Relaxed structures: Bi2Te3

Hydrostatic pressure was applied to Bi2Te3. The atoms and the lattice relaxed at each pressure.

Bi2Te3 (C2/m), unstable to distortion according to a learned potential, relaxed in rev-vdW-DF2 (Quantum ESPRESSO):
{"group": "C2/m", "cell": {"a": 15.736, "b": 4.354, "c": 9.953, "beta": 94.31}, "sites": [["Bi", "4i", 0.0229, 0, 0.2899], ["Bi", "4i", 0.2293, 0, 0.7007], ["Te", "4i", 0.072, 0.5, 0.8692], ["Te", "4i", 0.1353, 0.5, 0.4952], ["Te", "4i", 0.1739, 0, 0.126]]}

Bi2Te3 (C2/m), at 0.5 GPa, relaxed in rev-vdW-DF2 (Quantum ESPRESSO):
{"group": "C2/m", "cell": {"a": 15.667, "b": 4.339, "c": 9.843, "beta": 94.03}, "sites": [["Bi", "4i", 0.0229, 0, 0.2913], ["Bi", "4i", 0.2284, 0, 0.7035], ["Te", "4i", 0.0719, 0.5, 0.8706], ["Te", "4i", 0.1353, 0.5, 0.4954], ["Te", "4i", 0.1739, 0, 0.1232]]}

Bi2Te3 (C2/m), at 1 GPa, relaxed in rev-vdW-DF2 (Quantum ESPRESSO):
{"group": "C2/m", "cell": {"a": 15.599, "b": 4.323, "c": 9.764, "beta": 93.79}, "sites": [["Bi", "4i", 0.0228, 0, 0.2925], ["Bi", "4i", 0.2276, 0, 0.7055], ["Te", "4i", 0.0719, 0.5, 0.8717], ["Te", "4i", 0.1352, 0.5, 0.4955], ["Te", "4i", 0.1738, 0, 0.1211]]}

Bi2Te3 (C2/m), at 1.5 GPa, relaxed in rev-vdW-DF2 (Quantum ESPRESSO):
{"group": "C2/m", "cell": {"a": 15.542, "b": 4.309, "c": 9.69, "beta": 93.59}, "sites": [["Bi", "4i", 0.0227, 0, 0.2938], ["Bi", "4i", 0.227, 0, 0.7074], ["Te", "4i", 0.0718, 0.5, 0.8725], ["Te", "4i", 0.1351, 0.5, 0.4957], ["Te", "4i", 0.1737, 0, 0.1193]]}

Bi2Te3 (C2/m), at 2 GPa, relaxed in rev-vdW-DF2 (Quantum ESPRESSO):
{"group": "C2/m", "cell": {"a": 15.488, "b": 4.296, "c": 9.631, "beta": 93.42}, "sites": [["Bi", "4i", 0.0226, 0, 0.2948], ["Bi", "4i", 0.2264, 0, 0.7089], ["Te", "4i", 0.0719, 0.5, 0.8732], ["Te", "4i", 0.1351, 0.5, 0.4959], ["Te", "4i", 0.1736, 0, 0.1178]]}
